Relaxed structures from a DFT study of H on O's site in a stack of orthorhombic Hf0.5Zr0.5O2 between W(001) electrodes with 6.0 more O per nm²

They can include metastable forms and reference structures, such as a clean host or a free molecule. Learned potentials proposed many of the starting structures, and made any amorphous part.

A periodic cell (HHf30O135W78Zr30), relaxed in r2SCAN:
274
Lattice="11.3919 0 0 0.3881 11.6729 0 0.3466 0.543 26.3883" pbc="T T T"
W 9.376 5.087 0.032
W 8.584 9.577 0.043
W 3.061 1.684 0.114
W 0.528 3.357 0.085
W 2.383 6.073 0.075
W 6.79 7.002 0.061
W 4.175 8.86 0.061
W 10.043 0.571 0.165
W 7.813 0.227 1.602
W 0.831 1.085 1.585
W 5.265 2.121 1.591
W 9.65 2.85 1.601
W 2.723 3.901 1.604
W 7.129 4.715 1.558
W 11.52 5.578 1.603
W 4.555 6.613 1.62
W 8.992 7.353 1.591
W 2.005 8.342 1.587
W 6.382 9.283 1.566
W 10.768 10.028 1.591
W 3.828 11.096 1.589
W 10.023 0.665 3.224
W 3.069 1.624 3.205
W 7.466 2.493 3.19
W 0.492 3.365 3.204
W 4.927 4.329 3.189
W 9.316 5.155 3.179
W 2.353 6.092 3.2
W 6.772 7.004 3.173
W 11.171 7.856 3.167
W 4.194 8.815 3.188
W 8.598 9.67 3.18
W 1.606 10.57 3.174
W 6.019 11.507 3.185
W 0.852 1.147 4.732
W 5.273 2.083 4.739
W 9.675 2.934 4.74
W 2.709 3.851 4.704
W 7.121 4.758 4.72
W 11.522 5.619 4.716
W 4.567 6.567 4.734
W 8.963 7.437 4.71
W 1.978 8.323 4.7
W 6.388 9.259 4.715
W 10.791 10.132 4.719
W 3.822 11.049 4.69
W 7.821 0.259 4.781
W 11.148 7.905 6.25
W 3.07 1.563 6.338
W 7.462 2.531 6.325
W 9.334 5.232 6.308
W 2.355 6.078 6.311
W 6.803 7.028 6.307
W 4.151 8.809 6.311
W 8.613 9.686 6.303
W 1.636 10.547 6.275
W 10.029 0.753 6.366
W 0.509 3.395 6.356
W 4.907 4.34 6.361
W 5.987 11.495 6.353
W 2.693 3.807 7.71
W 7.181 4.827 7.847
W 4.636 6.744 7.837
W 1.739 8.11 7.844
W 6.388 9.298 7.777
W 10.927 10.182 7.79
W 3.692 10.948 7.826
W 0.932 1.033 7.859
W 5.347 2.111 7.914
W 9.609 3.018 7.869
W 11.422 5.84 7.899
W 8.976 7.383 7.952
H 9.031 10.443 8
W 7.846 0.44 8.128
O 8.363 3.992 9.343
O 7.121 10.385 9.298
O 6.659 1.518 9.382
O 5.45 8.283 9.389
O 11.844 11.269 9.405
O 3.693 6.451 9.532
O 10.361 9.031 9.463
O 1.662 1.749 9.598
O 2.466 4.245 9.558
O 10.534 2.696 9.729
O 6.161 5.381 9.651
O 11.553 5.426 9.841
O 8.143 7.753 9.765
O 3.609 10.45 9.761
O 4.634 2.8 9.855
O 1.654 8.294 9.874
O 8.748 0.364 10.036
Zr 7.973 5.825 10.522
Zr 11.282 7.37 10.505
Zr 3.611 8.3 10.515
Zr 8.674 2.364 10.616
Zr 0.871 3.51 10.594
Zr 4.289 4.777 10.574
Zr 2.199 11.717 10.643
Zr 6.902 9.093 10.825
Zr 10.372 10.645 10.799
Zr 5.305 1.234 11.031
O 9.727 6.389 11.764
O 6.236 11.061 11.848
O 8.154 4.198 11.911
O 3.699 6.607 11.935
O 5.179 8.742 11.929
O 0.71 11.096 11.945
O 3.43 0.412 12.038
O 7.14 1.715 11.969
O 1.232 1.844 12.014
O 2.833 4.038 11.985
O 10.709 8.892 11.962
O 7.225 7.15 12.172
O 2.798 9.493 12.253
O 8.275 9.62 12.257
O 9.978 2.549 12.383
O 0.401 4.548 12.426
O 5.564 4.92 12.362
O 1.095 7.226 12.391
O 4.87 2.378 12.636
O 9.768 11.676 12.595
Hf 9.892 4.538 13.129
Hf 9.125 7.925 13.132
Hf 4.544 10.341 13.129
Hf 2.887 2.308 13.23
Hf 6.606 3.395 13.249
Hf 2.106 5.656 13.16
Hf 5.371 6.877 13.158
Hf 0.985 9.218 13.199
Hf 7.848 11.567 13.203
Hf 11.063 1.041 13.262
O 9.634 6.246 14.374
O 5.141 8.612 14.408
O 10.556 8.725 14.449
O 0.68 10.921 14.45
O 6.077 11.08 14.397
O 7.229 1.598 14.466
O 1.221 1.75 14.532
O 2.723 3.921 14.533
O 8.136 4.112 14.466
O 3.635 6.411 14.465
O 7.862 8.021 14.822
O 3.373 10.376 14.839
O 3.666 1.279 14.902
O 10.575 3.647 14.913
O 0.971 5.689 14.946
O 6.091 5.981 14.899
O 1.63 8.315 14.941
O 9.965 1.042 15.047
O 5.493 3.393 15.041
O 8.506 10.656 14.952
Zr 5.517 1.351 15.74
Zr 7.953 6.012 15.713
Zr 3.502 8.33 15.735
Zr 6.819 9.545 15.716
Zr 10.396 10.674 15.737
Zr 8.86 2.574 15.764
Zr 1.015 3.688 15.798
Zr 4.36 4.904 15.791
Zr 11.312 7.215 15.75
Zr 2.365 11.881 15.787
O 7.329 1.853 17.026
O 8.228 4.363 17.01
O 9.743 6.535 16.98
O 3.758 6.703 17.05
O 5.282 8.864 16.991
O 10.681 9.015 17.001
O 0.799 11.208 16.996
O 6.19 11.345 16.978
O 1.346 2.033 17.08
O 2.852 4.213 17.112
O 7.307 7.066 17.445
O 2.841 9.423 17.42
O 4.881 2.362 17.505
O 10.065 2.672 17.495
O 0.397 4.742 17.506
O 5.581 5.001 17.506
O 1.101 7.31 17.503
O 8.01 9.651 17.465
O 9.77 11.698 17.514
O 3.54 11.997 17.525
Hf 0.966 9.344 18.24
Hf 11.121 1.089 18.279
Hf 6.619 3.42 18.27
Hf 9.896 4.68 18.284
Hf 5.44 6.994 18.306
Hf 9.036 8.083 18.264
Hf 4.592 10.404 18.272
Hf 7.872 11.665 18.25
Hf 3.005 2.356 18.353
Hf 2.123 5.753 18.364
O 5.113 8.655 19.547
O 10.557 8.829 19.532
O 0.666 10.991 19.498
O 6.103 11.134 19.529
O 7.225 1.662 19.557
O 1.23 1.77 19.637
O 8.146 4.13 19.553
O 9.604 6.346 19.551
O 3.661 6.43 19.631
O 2.665 3.964 19.694
O 1.649 8.386 19.943
O 9.946 1.121 19.987
O 3.709 1.37 20.048
O 5.431 3.448 19.966
O 10.621 3.743 19.98
O 6.117 6.059 20.02
O 7.866 8.12 19.993
O 3.403 10.422 20.002
O 8.539 10.739 19.986
O 0.945 5.766 20.075
Zr 5.581 1.401 20.814
Zr 8.923 2.645 20.844
Zr 11.301 7.337 20.818
Zr 10.391 10.759 20.768
Zr 4.421 4.908 20.931
Zr 7.927 6.122 20.891
Zr 3.452 8.421 20.868
Zr 6.872 9.653 20.882
Zr 2.428 11.944 20.859
Zr 0.969 3.76 21.006
O 0.826 11.208 22.019
O 8.279 4.451 22.131
O 9.813 6.633 22.149
O 5.313 8.963 22.131
O 10.698 9.15 22.118
O 6.234 11.453 22.099
O 7.406 1.946 22.193
O 3.767 6.8 22.242
O 1.415 2.066 22.302
O 4.981 2.613 22.418
O 10.334 2.904 22.393
O 2.913 4.313 22.352
O 1.239 7.559 22.415
O 9.816 11.997 22.44
O 5.773 5.176 22.491
O 8.154 9.847 22.537
O 0.489 5 22.632
O 7.37 7.299 22.568
O 2.881 9.544 22.556
O 3.659 12.1 22.581
Hf 11.11 1.14 23.214
Hf 0.976 9.539 23.34
Hf 3.228 2.381 23.375
Hf 6.691 3.542 23.383
Hf 9.94 4.819 23.388
Hf 2.149 6.053 23.374
Hf 5.511 7.105 23.405
Hf 9.145 8.231 23.44
Hf 4.649 10.479 23.416
Hf 7.915 11.796 23.405
O 0.985 11.312 24.53
O 9.332 6.411 24.641
O 10.829 8.81 24.619
O 6.255 11.101 24.616
O 8.341 3.885 24.653
O 5.05 8.674 24.675
O 5.293 3.88 24.796
O 3.715 6.039 24.817
O 4.146 1.401 24.933
O 7.005 1.713 24.878
O 10.415 1.907 24.881
O 9.147 11.139 24.86
O 2.149 3.12 25.007
O 1.545 7.384 24.987
O 11.082 4.668 25.103
O 6.384 6.315 25.063
O 8.026 8.716 25.094
O 3.328 10.392 25.069
W 5.269 4.976 26.33
W 6.31 12.141 26.309
W 7.798 2.984 26.374
W 11.655 8.33 26.379
W 1.929 10.959 26.36

A periodic cell (HHf30O135W78Zr30), relaxed in r2SCAN:
274
Lattice="11.3919 0 0 0.3881 11.6729 0 0.3466 0.543 26.3883" pbc="T T T"
W 7.294 2.376 0.003
W 6.599 6.868 0.023
W 3.958 8.68 0.042
W 8.37 9.439 0.045
W 1.437 10.374 0.001
W 9.752 0.323 0.067
W 2.844 1.455 0.121
W 0.317 3.133 0.077
W 2.178 5.862 0.099
W 6.915 4.567 1.541
W 1.77 8.151 1.548
W 6.163 9.109 1.539
W 7.593 0.058 1.584
W 0.611 0.884 1.574
W 5.068 1.96 1.572
W 9.452 2.654 1.593
W 2.505 3.684 1.597
W 11.291 5.357 1.603
W 4.353 6.43 1.573
W 8.793 7.18 1.553
W 10.577 9.835 1.554
W 3.627 10.901 1.58
W 6.557 6.808 3.135
W 9.813 0.482 3.191
W 2.86 1.43 3.19
W 7.259 2.316 3.185
W 0.278 3.168 3.204
W 4.709 4.131 3.157
W 9.103 4.97 3.159
W 2.124 5.888 3.18
W 10.957 7.663 3.16
W 3.975 8.619 3.156
W 8.383 9.484 3.156
W 1.396 10.379 3.169
W 5.81 11.321 3.16
W 4.332 6.353 4.646
W 0.637 0.962 4.717
W 5.076 1.876 4.734
W 9.459 2.742 4.733
W 2.495 3.646 4.711
W 6.902 4.545 4.708
W 11.3 5.427 4.719
W 8.746 7.239 4.682
W 1.758 8.139 4.66
W 6.171 9.052 4.651
W 10.582 9.95 4.675
W 3.611 10.854 4.671
W 8.005 11.743 4.738
W 6.52 6.767 6.247
W 2.907 1.364 6.301
W 4.683 4.119 6.34
W 9.092 5.007 6.285
W 2.106 5.88 6.291
W 10.944 7.727 6.271
W 3.927 8.611 6.269
W 8.421 9.518 6.285
W 1.399 10.383 6.294
W 5.8 11.232 6.296
W 9.806 0.58 6.358
W 7.24 2.311 6.374
W 0.296 3.243 6.353
W 4.31 6.456 7.622
W 6.17 8.965 7.678
W 10.619 9.986 7.719
W 0.708 0.92 7.804
W 2.486 3.543 7.768
W 8.657 7.21 7.823
W 1.711 7.968 7.775
W 3.476 10.818 7.817
W 5.162 1.797 7.904
W 9.445 2.907 7.912
W 7.033 4.644 7.944
W 11.188 5.678 7.923
W 7.978 11.715 7.957
H 7.287 10.083 8.517
O 6.142 0.721 9.314
O 9.815 6.418 9.289
O 1.742 2.04 9.368
O 8.338 3.83 9.396
O 2.729 4.4 9.514
O 4.264 6.686 9.538
O 10.619 9.058 9.46
O 5.388 9.216 9.476
O 11.681 11.627 9.511
O 7.831 7.896 9.701
O 4.807 2.835 9.816
O 10.623 2.797 9.845
O 6.356 5.229 9.82
O 1.831 8.041 9.79
O 3.239 10.469 9.785
O 0.487 5.465 9.898
O 8.631 11.036 9.884
Zr 1.752 0.308 10.529
Zr 8.127 5.957 10.547
Zr 3.739 8.443 10.533
Zr 7.111 9.642 10.521
Zr 1.096 3.688 10.618
Zr 4.446 4.892 10.571
Zr 11.396 7.359 10.553
Zr 10.403 10.643 10.821
Zr 8.988 2.557 10.989
Zr 5.271 1.354 11.074
O 7.167 1.91 11.827
O 9.896 6.509 11.894
O 3.81 6.681 11.921
O 5.454 8.806 11.897
O 6.346 11.201 11.867
O 3.49 0.505 11.989
O 1.313 1.949 11.968
O 2.932 4.108 11.96
O 8.376 4.325 11.953
O 10.841 8.98 11.958
O 0.822 11.156 11.983
O 9.388 0.483 12.175
O 8.423 9.767 12.246
O 2.983 9.459 12.337
O 5.65 5.013 12.423
O 7.456 7.065 12.352
O 1.207 7.334 12.437
O 0.557 4.681 12.504
O 10.178 2.772 12.642
O 4.955 2.475 12.772
Hf 5.535 7.01 13.131
Hf 4.695 10.377 13.099
Hf 10.075 4.766 13.249
Hf 2.259 5.772 13.172
Hf 9.183 8.056 13.163
Hf 1.118 9.307 13.215
Hf 7.951 11.71 13.162
Hf 11.219 1.095 13.267
Hf 2.978 2.411 13.254
Hf 6.699 3.531 13.275
O 7.358 1.731 14.398
O 5.28 8.745 14.404
O 6.196 11.236 14.375
O 1.309 1.868 14.517
O 2.864 4.048 14.527
O 8.247 4.26 14.485
O 9.764 6.413 14.481
O 3.76 6.561 14.471
O 10.677 8.86 14.457
O 0.77 11.037 14.465
O 3.5 10.496 14.826
O 8.651 10.78 14.845
O 6.193 6.132 14.944
O 7.978 8.159 14.888
O 10.032 1.131 14.972
O 3.741 1.422 14.96
O 1.111 5.82 14.981
O 1.737 8.448 14.988
O 5.648 3.521 15.094
O 10.679 3.84 15.068
Zr 5.631 1.471 15.714
Zr 3.627 8.441 15.728
Zr 6.92 9.691 15.705
Zr 8.984 2.699 15.755
Zr 1.159 3.82 15.829
Zr 4.48 5.046 15.794
Zr 8.051 6.133 15.756
Zr 11.415 7.34 15.767
Zr 10.497 10.771 15.763
Zr 2.484 11.974 15.802
O 7.441 1.951 16.993
O 8.331 4.465 17.029
O 9.859 6.644 17.026
O 5.405 8.974 16.99
O 10.8 9.123 17.015
O 0.9 11.322 17.008
O 6.304 11.461 16.964
O 1.456 2.138 17.085
O 2.972 4.326 17.114
O 3.867 6.819 17.06
O 2.949 9.526 17.417
O 8.146 9.77 17.421
O 3.252 0.416 17.532
O 4.994 2.445 17.505
O 10.151 2.756 17.524
O 5.684 5.107 17.523
O 7.419 7.158 17.503
O 1.198 7.411 17.539
O 9.873 11.808 17.51
O 0.521 4.828 17.555
Hf 7.976 11.767 18.248
Hf 11.224 1.194 18.302
Hf 6.72 3.513 18.255
Hf 10.009 4.772 18.294
Hf 5.543 7.091 18.33
Hf 9.14 8.194 18.281
Hf 1.081 9.445 18.257
Hf 4.694 10.501 18.278
Hf 3.125 2.444 18.353
Hf 2.225 5.86 18.382
O 7.34 1.764 19.542
O 10.663 8.932 19.538
O 0.767 11.091 19.52
O 6.21 11.225 19.521
O 8.234 4.248 19.565
O 9.727 6.444 19.561
O 3.762 6.526 19.642
O 5.221 8.754 19.562
O 1.325 1.876 19.652
O 2.772 4.05 19.688
O 5.524 3.53 19.942
O 10.039 1.215 20.012
O 3.801 1.438 20.04
O 10.705 3.844 20.013
O 7.968 8.216 20.004
O 1.745 8.476 19.957
O 3.492 10.511 19.984
O 8.631 10.824 19.984
O 1.07 5.857 20.116
O 6.199 6.15 20.052
Zr 5.684 1.466 20.796
Zr 8.043 6.187 20.85
Zr 11.397 7.432 20.822
Zr 10.475 10.857 20.78
Zr 8.99 2.74 20.851
Zr 4.499 4.965 20.921
Zr 3.551 8.514 20.868
Zr 6.959 9.747 20.915
Zr 2.519 12.028 20.877
Zr 1.092 3.809 20.997
O 9.888 6.718 22.139
O 10.77 9.241 22.11
O 0.898 11.318 22.053
O 6.358 11.551 22.098
O 7.486 2.047 22.202
O 8.322 4.531 22.156
O 5.374 9.087 22.16
O 1.517 2.146 22.305
O 2.968 4.369 22.336
O 3.842 6.887 22.261
O 5.042 2.651 22.357
O 10.383 2.964 22.417
O 1.304 7.662 22.449
O 5.795 5.207 22.506
O 7.436 7.354 22.523
O 2.915 9.658 22.494
O 9.888 12.05 22.479
O 3.361 0.491 22.586
O 0.539 5.057 22.637
O 8.235 9.905 22.568
Hf 11.177 1.242 23.249
Hf 10.002 4.886 23.34
Hf 2.183 6.089 23.342
Hf 5.612 7.153 23.338
Hf 1.023 9.628 23.32
Hf 3.352 2.442 23.439
Hf 6.681 3.575 23.425
Hf 9.189 8.267 23.444
Hf 7.994 11.874 23.437
Hf 4.639 10.534 23.492
O 4.987 3.731 24.643
O 9.363 6.418 24.619
O 10.873 8.796 24.596
O 6.339 11.039 24.595
O 0.9 11.342 24.595
O 5.005 8.608 24.678
O 6.968 1.756 24.802
O 8.26 3.996 24.788
O 10.249 1.848 24.866
O 3.554 5.854 24.892
O 4.119 1.198 24.962
O 2.003 2.861 25.009
O 6.258 6.178 24.995
O 1.343 7.097 25.014
O 3.145 10.22 25.027
O 9.204 11.175 24.976
O 10.957 4.495 25.084
O 7.933 8.634 25.053
W 5.054 4.805 26.257
W 6.107 12.007 26.304
W 9.504 5.453 26.356
W 11.426 8.078 26.377
